Relaxed structures: ZrSnTe4

Sheets with different numbers of (010) layers were taken from layered ZrSnTe4, stacked as in the bulk. Indices refer to the conventional cell of the ordered crystal (Cmc21). Each sheet stands free in vacuum, and its atoms and in-plane lattice relaxed.

A sheet of ZrSnTe4 (Cmc21), 1 layer, relaxed in r2SCAN+D3(BJ) (VASP):
12
Lattice="4.0699 0 0 0 11.4322 0 0 0 20.6515" pbc="T T F"
Te 2.035 5.424 6.53
Te 2.035 7.822 7.839
Te 0 2.689 7.973
Zr 0 5.744 8.677
Sn 2.035 2.186 9.878
Te 0 10.646 9.942
Te 2.035 4.93 10.709
Sn 0 7.902 10.774
Zr 2.035 0.028 11.975
Te 2.035 8.405 12.679
Te 0 2.106 12.813
Te 0 11.14 14.122

A sheet of ZrSnTe4 (Cmc21), 1 layer, relaxed in rev-vdW-DF2 (Quantum ESPRESSO):
12
Lattice="4.0584 0 0 0 11.4452 0 0 0 20.6515" pbc="T T F"
Te 2.029 5.41 6.54
Te 0 2.708 7.934
Te 2.029 7.845 7.869
Zr 0 5.743 8.683
Sn 2.029 2.175 9.87
Te 0 10.667 9.921
Te 2.029 4.944 10.73
Sn 0 7.898 10.782
Zr 2.029 0.02 11.969
Te 2.029 8.431 12.718
Te 0 2.122 12.782
Te 0 11.133 14.112

A sheet of ZrSnTe4 (Cmc21), 2 layers, relaxed in r2SCAN+D3(BJ) (VASP):
24
Lattice="4.0726 0 0 0 11.4384 0 0 0 28.7819" pbc="T T F"
Te 2.036 5.408 6.476
Te 2.036 7.814 7.771
Te 0 2.691 7.925
Zr 0 5.74 8.619
Sn 2.036 2.187 9.828
Te 0 10.664 9.878
Te 2.036 4.935 10.664
Sn 0 7.911 10.685
Zr 2.036 0.021 11.92
Te 2.036 8.432 12.574
Te 0 2.096 12.735
Te 0 11.156 14.087
Te 0 5.437 14.695
Te 0 7.815 16.047
Te 2.036 2.713 16.208
Zr 2.036 5.74 16.862
Sn 0 2.192 18.097
Te 2.036 10.654 18.118
Te 0 4.945 18.904
Sn 2.036 7.906 18.954
Zr 0 0.021 20.163
Te 0 8.41 20.857
Te 2.036 2.095 21.011
Te 2.036 11.127 22.306

A sheet of ZrSnTe4 (Cmc21), 2 layers, relaxed in rev-vdW-DF2 (Quantum ESPRESSO):
24
Lattice="4.0653 0 0 0 11.4504 0 0 0 28.7819" pbc="T T F"
Te 2.033 5.387 6.515
Te 2.033 7.832 7.825
Te 0 2.705 7.921
Zr 0 5.738 8.652
Sn 2.033 2.177 9.856
Te 0 10.692 9.901
Te 2.033 4.954 10.716
Sn 0 7.906 10.721
Zr 2.033 0.014 11.958
Te 2.033 8.452 12.64
Te 0 2.119 12.747
Te 0 11.154 14.131
Te 0 5.429 14.651
Te 0 7.844 16.035
Te 2.033 2.727 16.142
Zr 2.033 5.739 16.824
Sn 0 2.18 18.061
Te 2.033 10.679 18.066
Te 0 4.967 18.881
Sn 2.033 7.902 18.926
Zr 0 0.012 20.13
Te 0 8.431 20.861
Te 2.033 2.107 20.957
Te 2.033 11.112 22.267
